Relaxed surfaces of Ac2O3 (Pnma)

Miller indices refer to the conventional cell with roughly a = 6.7 Å, b = 3.7 Å, c = 13.9 Å. A slab's termination, or an adsorbate's site, needn't be the most stable one. Unless it was free, the lattice is the bulk crystal's, which may come from another functional.

A (100) slab (16 Ac and 24 O atoms), relaxed in r2SCAN:
40
Lattice="3.7549 0 0 0 14.5196 0 0 0 28.1425" pbc="T T F"
O 0.939 12.395 8.264
O 0.939 4.204 8.425
O 2.816 8.218 8.659
Ac 0.939 10.063 8.98
Ac 0.939 6.468 9.205
Ac 2.816 13.564 9.182
Ac 2.816 3.052 9.41
O 0.939 0.974 9.63
O 2.816 11.26 10.23
O 2.816 5.578 10.488
O 0.939 9.056 11.222
O 0.939 3.258 11.476
O 2.816 13.717 11.754
Ac 0.939 11.692 12.182
Ac 0.939 0.932 12.328
Ac 2.816 8.126 12.452
Ac 2.816 4.451 12.75
O 0.939 6.405 13.084
O 2.816 10.448 13.388
O 2.816 1.844 13.631
O 0.939 12.675 14.511
O 0.939 4.072 14.755
O 2.816 8.114 15.058
Ac 0.939 10.069 15.392
Ac 0.939 6.394 15.691
Ac 2.816 13.588 15.815
Ac 2.816 2.828 15.961
O 0.939 0.803 16.388
O 2.816 11.262 16.666
O 2.816 5.463 16.92
O 0.939 8.941 17.654
O 0.939 3.259 17.913
O 2.816 13.546 18.512
Ac 0.939 11.467 18.732
Ac 2.816 8.052 18.937
Ac 0.939 0.956 18.96
Ac 2.816 4.457 19.163
O 0.939 6.301 19.483
O 2.816 10.316 19.718
O 2.816 2.125 19.878

A (101) slab (16 Ac and 24 O atoms), relaxed in r2SCAN:
40
Lattice="3.7549 0 0 0 15.9129 0 0 0 27.5369" pbc="T T F"
Ac 0.939 8.12 8.028
O 2.816 6.419 8.322
O 2.816 9.652 8.493
O 2.816 12.863 9.044
Ac 0.939 14.544 9.292
Ac 0.939 5.15 9.801
Ac 0.939 11.149 9.939
O 0.939 2.782 9.987
O 2.816 15.729 10.185
O 0.939 7.904 10.357
Ac 2.816 2.013 11.291
O 2.816 5.16 11.329
O 0.939 13.31 11.429
O 2.816 10.533 11.612
Ac 2.816 7.979 11.937
O 0.939 0.395 12.569
Ac 2.816 14.52 12.63
O 0.939 3.3 13.249
O 0.939 6.766 13.328
Ac 0.939 11.066 13.715
Ac 2.816 4.846 13.822
O 2.816 9.147 14.209
O 2.816 12.613 14.288
Ac 0.939 1.393 14.906
O 2.816 15.518 14.968
Ac 0.939 7.933 15.6
O 0.939 5.38 15.925
O 2.816 2.603 16.108
O 0.939 10.753 16.208
Ac 0.939 13.9 16.245
O 2.816 8.008 17.18
O 0.939 0.184 17.352
O 2.816 13.131 17.55
Ac 2.816 4.764 17.598
Ac 2.816 10.763 17.736
Ac 2.816 1.369 18.245
O 0.939 3.05 18.493
O 0.939 6.261 19.044
O 0.939 9.494 19.215
Ac 2.816 7.793 19.509
